Relaxed structures: amorphous Ge31Sb25Se34.8Te9.2

A learned potential made each cell by melting and quenching, and set its density. DFT then relaxed only the atoms.

A cell of the glass (Ge25Sb20Se28Te7), relaxed in r2SCAN-D3:
80
Lattice="13.3426 0 0 0 13.3426 0 0 0 13.3426" pbc="T T T"
Sb 5.658 7.915 0.117
Ge 5.615 2.77 0.225
Sb 5.729 11.977 0.268
Sb 10.614 0.675 0.414
Se 9.267 7.78 0.517
Se 13.03 9.737 0.479
Ge 2.101 9.826 0.954
Sb 2.998 12.459 1.203
Te 3.161 2.355 1.361
Se 9.822 11.734 1.435
Se 6.524 4.722 1.563
Se 13.004 0.783 1.667
Ge 6.628 0.889 1.664
Sb 9.063 4.39 1.674
Se 3.389 5.9 1.931
Se 5.444 9.623 2.019
Sb 9.064 1.63 2.607
Ge 2.267 7.953 2.648
Ge 11.951 11.012 2.622
Sb 8.622 9.211 2.657
Ge 1.373 4.586 3.018
Se 0.19 6.957 3.427
Se 5.184 1.22 3.613
Se 10.86 9.11 3.927
Ge 13.039 1.046 4.047
Se 7.406 7.383 4.036
Ge 8.784 5.414 4.176
Ge 4.552 5.852 4.24
Se 1.986 0.44 4.311
Se 12.366 3.294 4.636
Se 3.335 8.18 4.805
Se 7.218 4.008 5.261
Se 2.537 4.532 5.289
Te 11.624 12.776 5.532
Ge 5.741 0.281 5.736
Ge 1.382 6.758 5.703
Ge 8.586 11.761 5.715
Se 10.548 5.823 5.774
Te 5.694 11.015 5.832
Se 7.956 0.728 6.425
Ge 2.432 12.883 6.485
Ge 3.068 10.404 6.976
Sb 13.091 2.997 7.13
Sb 9.776 8.513 7.171
Se 4.104 1.129 7.292
Ge 7.573 5.095 7.343
Sb 6.941 7.718 7.369
Ge 0.093 12.676 7.462
Te 13.175 10.071 7.587
Se 10.559 2.466 7.748
Ge 9.975 4.918 8.03
Se 9.209 10.998 7.994
Sb 12.962 5.67 8.413
Se 5.977 3.965 8.652
Ge 6.56 10.902 8.684
Se 3.522 7.176 9.015
Se 3.701 11.017 9.307
Sb 6.723 0.314 9.513
Se 13.005 0.321 9.594
Ge 1.952 5.547 9.944
Ge 7.259 7.398 10.001
Sb 9.908 7.652 10.105
Ge 10.862 1.742 10.21
Ge 2.67 9.073 10.268
Sb 13.325 9.316 10.286
Se 3.161 3.388 10.528
Se 12.546 4.15 10.537
Ge 6.538 5.112 10.668
Te 9.065 12.998 10.979
Te 8.726 3.719 11.35
Sb 6.689 9.677 11.351
Se 5.25 0.525 11.666
Sb 12.862 11.762 11.817
Sb 2.215 12.978 11.815
Sb 10.801 5.532 11.955
Sb 9.504 9.805 12.135
Ge 4.621 4.69 12.257
Sb 1.453 2.42 12.444
Te 1.394 6.421 12.366
Ge 3.144 8.401 12.56

A cell of the glass (Ge25Sb20Se28Te8), relaxed in r2SCAN-D3:
81
Lattice="13.4096 0 0 0 13.4096 0 0 0 13.4096" pbc="T T T"
Se 9.23 1.565 0.347
Sb 2.017 0.252 0.507
Ge 7.553 6.892 0.534
Ge 1.664 3.059 0.564
Se 8.683 10.363 0.595
Se 1.424 9.3 0.764
Sb 9.996 8.098 0.88
Se 7.691 4.751 1.573
Se 11.361 4.938 1.889
Se 5.717 7.91 1.874
Te 12.846 0.834 2.035
Sb 6.361 12.561 2.047
Sb 12.568 9.777 2.084
Ge 0.061 6.162 2.328
Se 3.112 12.053 2.275
Sb 9.09 0.18 2.559
Ge 5.451 5.335 2.638
Se 1.757 4.127 2.868
Te 5.234 1.549 3.211
Se 9.184 7.929 3.403
Ge 13.355 11.993 3.52
Ge 0.362 2.447 3.907
Ge 8.916 5.391 3.905
Ge 6.696 8.319 4.138
Se 8.93 2.116 4.226
Se 6.738 11.164 4.194
Ge 3.635 13.119 4.341
Te 3.179 9.229 4.393
Sb 10.81 12.119 4.584
Se 13.148 6.433 4.815
Se 6.52 5.612 4.861
Sb 13.017 9.024 4.95
Ge 1.971 1.204 5.328
Sb 11.769 3.305 5.47
Sb 6.57 2.369 5.628
Ge 4.707 11.219 5.692
Sb 10.194 9.202 5.989
Ge 11.718 0.684 6.206
Te 3.551 3.072 6.371
Sb 10.333 6.285 6.453
Sb 2.932 7.749 6.732
Se 6.205 0.206 7.062
Te 0.655 13.214 7.059
Se 0.057 3.462 7.428
Se 5.543 7.831 7.362
Se 9.175 2.936 8.118
Sb 8.8 11.988 8.169
Ge 10.351 0.838 8.3
Ge 4.228 1.154 8.261
Se 2.313 9.737 8.329
Se 10.921 10.381 8.412
Te 12.945 7.46 8.452
Se 8.73 6.36 8.552
Sb 6.252 9.985 8.62
Sb 5.203 5.442 8.677
Ge 12.576 4.945 9.01
Ge 10.142 4.66 9.564
Se 5.599 2.686 9.8
Ge 1.566 8.141 9.998
Ge 2.992 6.083 10.139
Sb 3.768 11.708 10.262
Te 11.844 1.179 10.385
Ge 10.531 8.659 10.365
Se 1.721 2.285 10.626
Ge 1.054 4.635 10.575
Se 1.233 11.812 10.884
Sb 8.05 12.527 10.875
Ge 6.453 8.909 10.998
Ge 3.966 2.313 11.444
Sb 6.438 6.288 11.376
Ge 8.566 10.003 11.577
Se 9.868 4.909 11.89
Ge 0.791 9.662 11.873
Se 11.854 9.955 12.009
Te 4.365 9.849 12.344
Sb 10.477 13.126 12.331
Se 4.48 0.187 12.361
Se 0.28 5.701 12.537
Sb 3.83 6.471 12.617
Ge 11.895 3.882 13.07
Se 4.101 3.795 13.317

A cell of the glass (Ge25Sb20Se28Te7), relaxed in r2SCAN-D3:
80
Lattice="13.3426 0 0 0 13.3426 0 0 0 13.3426" pbc="T T T"
Sb 12.44 9.21 0.07
Se 8.041 6.987 0.314
Ge 7.479 1.397 0.55
Se 5.246 0.634 0.572
Ge 4.139 2.788 0.647
Ge 2.4 7.282 0.631
Sb 11.356 2.556 0.677
Se 5.251 10.273 1.072
Se 0.649 5.414 1.338
Se 4.452 6.35 1.45
Ge 2.924 10.998 1.397
Ge 9.155 11.059 1.488
Se 7.683 3.522 1.575
Sb 11.803 11.267 1.94
Se 8.727 0.175 2.231
Se 1.809 8.967 2.505
Se 10.737 6.148 2.615
Ge 8.463 6.88 2.695
Sb 1.408 0.254 3.102
Ge 3.697 3.357 3.08
Ge 1.334 4.094 3.273
Se 13.079 2.268 3.436
Sb 8.091 9.529 3.534
Ge 6.754 0.692 3.902
Sb 10.884 9.623 4.274
Se 3.96 11.526 4.33
Se 3.297 1.444 4.438
Ge 7.209 5.54 4.469
Sb 4.518 5.479 4.558
Ge 2.693 9.567 4.718
Sb 11.333 5.075 4.918
Te 8.234 3.043 5.033
Te 0.755 5.818 5.117
Sb 10.906 12.338 5.275
Ge 0.25 12.363 5.254
Se 7.562 12.261 5.41
Se 0.687 10.052 5.847
Se 3.792 7.995 6.02
Sb 7.913 7.331 6.342
Ge 5.391 11.712 6.303
Sb 10.759 7.167 6.789
Se 0.952 0.362 7.089
Sb 4.851 4.175 7.202
Se 4.69 0.414 7.319
Sb 8.807 1.979 7.698
Sb 12.765 3.447 7.745
Sb 5.272 9.423 7.786
Se 10.775 11.684 7.791
Ge 6.963 5.65 8.174
Se 3.086 5.519 8.498
Ge 11.18 5.392 8.796
Ge 8.906 4.314 8.92
Te 3.043 10.695 9.035
Sb 12.9 12.632 8.972
Sb 6.48 0.723 9.203
Ge 1.629 3.754 9.276
Se 7.134 10.839 9.409
Se 12.99 8.632 9.585
Te 11.978 1.808 9.916
Ge 2.818 1.54 10.038
Se 6.208 6.872 10.07
Se 5.046 2.663 10.209
Se 9.638 8.258 10.389
Ge 1.935 8.599 10.59
Ge 5.089 11.562 10.774
Ge 12.01 6.633 10.914
Ge 7.398 8.948 10.958
Se 0.901 5.151 11.184
Sb 10.935 10.395 11.183
Ge 8.584 3.751 11.311
Se 8.444 1.384 11.718
Se 10.676 4.364 12.227
Sb 4.975 9.139 12.154
Te 1.364 10.661 12.396
Sb 4.568 5.026 12.536
Se 8.628 11.137 12.487
Te 2.058 1.613 12.812
Te 11.942 0.099 12.933
Ge 0.326 3.641 13.017
Ge 7.181 4.877 12.98

A cell of the glass (Ge25Sb20Se28Te8), relaxed in r2SCAN-D3:
81
Lattice="13.4096 0 0 0 13.4096 0 0 0 13.4096" pbc="T T T"
Ge 0.873 6.796 0.332
Sb 11.522 1.794 0.682
Se 10.671 7.349 0.737
Se 4.36 12.203 0.672
Te 6.684 8.652 0.835
Se 5.416 2.347 1.206
Te 1.513 9.157 1.164
Se 10.158 11.011 1.646
Ge 9.188 8.823 1.803
Se 0.116 5.228 1.906
Ge 8.051 12.143 1.891
Ge 10.934 5.165 1.973
Se 2.024 1.602 2.349
Ge 4.226 0.635 2.404
Sb 6.827 5.756 2.417
Sb 9.335 1.074 2.507
Ge 0.373 13.19 2.502
Sb 7.071 2.801 3.144
Sb 4.052 5.18 3.098
Ge 0.282 7.901 3.735
Ge 7.042 10.717 3.705
Sb 4.468 9.881 3.807
Ge 2.945 7.599 3.852
Se 1.875 11.698 3.976
Te 8.981 8.949 4.452
Ge 12.853 0.18 4.872
Sb 4.87 0.893 5.108
Ge 0.263 10.156 5.09
Ge 9.042 1.632 5.235
Sb 7.3 6.629 5.209
Se 11.45 2.114 5.327
Se 11.698 11.493 5.286
Se 5.18 4.488 5.55
Ge 6.419 12.176 5.623
Se 11.261 5.926 5.885
Ge 5.504 8.601 5.871
Ge 0.168 6.588 6.011
Ge 2.861 12.668 6.097
Se 1.281 4.43 6.435
Se 8.675 12.832 6.384
Se 3.322 7.643 6.475
Se 0.932 0.655 6.731
Se 8.752 3.539 6.961
Ge 3.428 5.265 6.965
Ge 5.636 10.567 7.395
Ge 0.988 9.998 7.553
Sb 11.188 4.03 7.661
Se 9.076 9.737 7.984
Ge 8.2 7.149 8.179
Se 0.151 7.789 8.211
Se 5.744 1.408 8.348
Ge 6.444 3.873 8.315
Sb 3.238 11.032 8.574
Sb 8.066 0.313 8.937
Se 12.896 11.117 9.127
Ge 2.595 2.511 9.229
Se 4.008 4.714 9.202
Ge 0.455 0.06 9.52
Sb 7.225 10.852 9.524
Te 11.281 0.983 9.583
Ge 10.803 9.048 9.683
Te 9.991 5.848 9.935
Te 6.194 7.711 9.866
Se 0.611 3.556 10.375
Sb 1.868 6.771 10.405
Sb 8.092 3.67 10.568
Sb 3.148 9.386 11.083
Te 3.92 2.065 11.622
Se 13.011 7.075 11.757
Te 9.451 9.946 11.757
Ge 3.397 12.739 11.763
Sb 0.495 10.231 11.883
Sb 8.008 7.209 11.992
Se 8.098 0.568 12.12
Sb 10.634 13.271 12.095
Se 0.961 12.848 12.344
Se 6.735 4.808 12.402
Sb 1.553 3.237 12.745
Se 2.874 5.702 12.869
Sb 6.886 11.618 12.893
Se 10.62 4 13.187

A cell of the glass (Ge25Sb20Se28Te7), relaxed in r2SCAN-D3:
80
Lattice="13.3426 0 0 0 13.3426 0 0 0 13.3426" pbc="T T T"
Ge 11.466 0.844 0.022
Ge 5.43 8.417 0.165
Sb 12.829 5.868 0.357
Se 9 1.679 0.63
Se 7.358 4.943 1.175
Ge 5.134 3.616 1.26
Se 1.902 6.22 1.55
Sb 12.501 8.594 1.545
Te 2.848 11.068 1.557
Ge 2.231 3.685 1.879
Sb 9.851 3.895 1.928
Ge 8.569 9.172 2.078
Sb 7.17 11.628 2.134
Ge 10.771 11.031 2.187
Se 5.69 1.477 2.413
Sb 4.991 7.357 2.563
Sb 12.822 3.092 2.799
Te 13.115 12.04 3.042
Se 9.267 12.804 3.049
Sb 10.55 7.302 3.097
Ge 1.04 7.835 3.275
Ge 3.172 9.155 3.29
Se 7.091 8.238 3.769
Se 8.675 2.889 4.001
Se 2.516 1.435 4.253
Sb 11.901 0.764 4.391
Ge 4.847 1.935 4.595
Sb 5.44 4.562 4.9
Se 11.332 8.445 5.264
Sb 12.732 4.321 5.384
Ge 0.165 7.297 5.624
Sb 7.388 11.612 5.648
Se 3.108 5.437 5.656
Ge 3.685 9.925 5.656
Ge 10.15 3.169 5.904
Ge 1.288 2.438 6.097
Ge 5.685 0.254 6.303
Se 5.276 8.196 6.621
Se 13.189 0.602 6.73
Se 1.757 9.026 6.839
Se 8.962 5.112 6.924
Ge 3.575 12.218 6.851
Te 9.76 12.346 7.055
Ge 6.807 4.145 7.186
Ge 6.904 9.795 7.618
Ge 3.265 6.966 7.709
Se 8.871 8.493 7.675
Se 2.917 2.574 7.843
Ge 9.537 1.592 7.866
Se 7.012 1.727 7.859
Ge 2.178 0.421 8.692
Se 5.463 4.965 8.981
Se 0.115 4.109 9.127
Ge 4.334 11.364 9.144
Sb 12.117 7.662 9.206
Sb 11.045 4.978 9.633
Te 12.72 11.372 9.662
Se 6.492 10.494 9.838
Se 4.416 0.231 10.123
Sb 9.934 11.756 10.078
Sb 9.648 8.818 10.151
Ge 0.204 0.563 10.45
Sb 2.007 5.19 10.535
Te 2.683 9.838 10.515
Sb 6.725 6.608 10.618
Te 11.07 1.658 10.791
Sb 0.484 7.473 11.518
Sb 7.878 2.203 11.663
Se 10.305 5.734 12.081
Ge 8.045 4.824 12.163
Se 4.683 6.514 12.207
Se 5.313 2.714 12.299
Ge 13.233 10.97 12.415
Te 1.284 3.367 12.64
Ge 4.155 10.447 12.664
Se 0.961 13.229 12.693
Sb 4.611 13.162 12.8
Se 7.16 12.354 12.947
Se 10.741 11.749 12.996
Se 7.809 8.477 13.195

A cell of the glass (Ge24Sb20Se27Te7), relaxed in r2SCAN-D3:
78
Lattice="13.2363 0 0 0 13.2363 0 0 0 13.2363" pbc="T T T"
Ge 4.929 2.385 0.893
Ge 11.91 6.362 0.855
Ge 12.107 0.355 1.077
Ge 11.035 8.675 1.538
Ge 2.931 9.477 1.487
Sb 8.267 12.036 1.455
Sb 7.778 6.255 1.572
Sb 8.387 1.71 1.758
Ge 2.461 12.053 1.809
Sb 1.685 5.193 1.963
Se 8.804 8.561 2.362
Se 0.866 0.443 2.543
Te 5.394 9.453 2.608
Se 12.404 4.98 2.711
Se 4.155 0.122 2.904
Sb 12.393 10.414 2.971
Se 9.056 4.767 3.23
Sb 10.763 1.315 3.295
Ge 10.17 11.957 3.338
Se 5.352 5.75 3.548
Sb 6.272 12.047 3.633
Sb 1.814 7.483 3.655
Se 6.06 2.386 4.587
Ge 4.343 7.764 4.558
Sb 7.255 4.911 5.174
Sb 2.304 2.503 5.305
Se 11.272 7.246 5.592
Sb 9.149 11.105 5.655
Sb 11.744 9.772 5.76
Se 11.786 3.655 5.868
Se 2.675 11.106 5.887
Te 1.884 5.248 5.952
Se 7.497 7.543 6.167
Se 12.613 13.072 6.173
Sb 9.56 2.521 6.524
Ge 4.774 2.496 6.596
Sb 4.9 9.907 6.573
Ge 0.074 2.034 6.85
Sb 1.274 9.364 7.278
Sb 10.326 13.072 7.415
Sb 4.99 5.113 7.615
Ge 10.769 7.108 7.935
Te 6.339 0.79 8.055
Ge 0.828 4.706 8.432
Ge 8.194 6.949 8.36
Se 3.653 8.603 8.485
Ge 5.136 11.67 8.702
Se 2.554 1.191 8.961
Se 7.199 4.732 8.979
Se 13.017 6.786 8.964
Te 10.69 9.548 9.009
Sb 10.267 3.58 9.162
Sb 12.929 2.473 9.5
Ge 6.35 8.317 9.533
Ge 0.856 10.894 9.527
Ge 2.953 12.247 9.831
Te 3.185 5.081 9.943
Se 6.948 10.695 10.072
Se 12.48 12.405 10.445
Ge 6.358 2.353 10.555
Ge 3.768 2.531 10.603
Se 9.315 1.733 10.766
Ge 11.742 8.305 11.192
Se 0.837 9.246 11.262
Se 6.608 7.505 11.903
Se 3.834 9.903 12.335
Te 5.972 0.326 12.476
Ge 4.608 6.059 12.476
Sb 3.234 12.7 12.453
Ge 6.281 10.002 12.638
Se 6.134 4.145 12.699
Te 9.775 5.428 12.744
Ge 12.95 11.43 12.739
Se 2.635 2.22 12.752
Se 10.755 10.12 12.784
Ge 9.928 2.652 12.931
Se 0.775 6.269 12.97
Se 12.286 2.47 13.056
